Relaxed surfaces of SeTl2 (P63/mmc)

Miller indices refer to the conventional cell with roughly a = 4.2 Å, c = 12.6 Å. A slab's termination, or an adsorbate's site, needn't be the most stable one. Unless it was free, the lattice is the bulk crystal's, which may come from another functional.

A (0001) slab (2 Se and 4 Tl atoms), relaxed in r2SCAN+rVV10:
6
Lattice="4.2014 0 0 -2.1007 3.6385 0 0 0 24.2587" pbc="T T F"
Tl 2.101 1.213 7.176
Se 0 0 8.994
Tl 2.101 1.213 10.794
Tl 0 2.426 13.464
Se 0 0 15.264
Tl 0 2.426 17.082
